Relaxed surfaces of SSc2Se2 (R-3m)

Miller indices refer to the conventional cell with roughly a = 3.8 Å, c = 27.4 Å. A slab's termination, or an adsorbate's site, needn't be the most stable one. Unless it was free, the lattice is the bulk crystal's, which may come from another functional.

A (0001) slab (2 S, 4 Sc and 4 Se atoms), relaxed in r2SCAN+rVV10:
10
Lattice="3.7878 0 0 -1.8939 3.2804 0 0 0 30.2109" pbc="T T F"
Se 0 0 7.443
Sc 1.894 1.093 8.825
S 0 2.187 10.49
Sc 0 0 12.152
Se 1.894 1.093 13.536
Se 0 2.187 16.675
Sc 0 0 18.059
S 1.894 1.093 19.721
Sc 0 2.187 21.386
Se 0 0 22.768
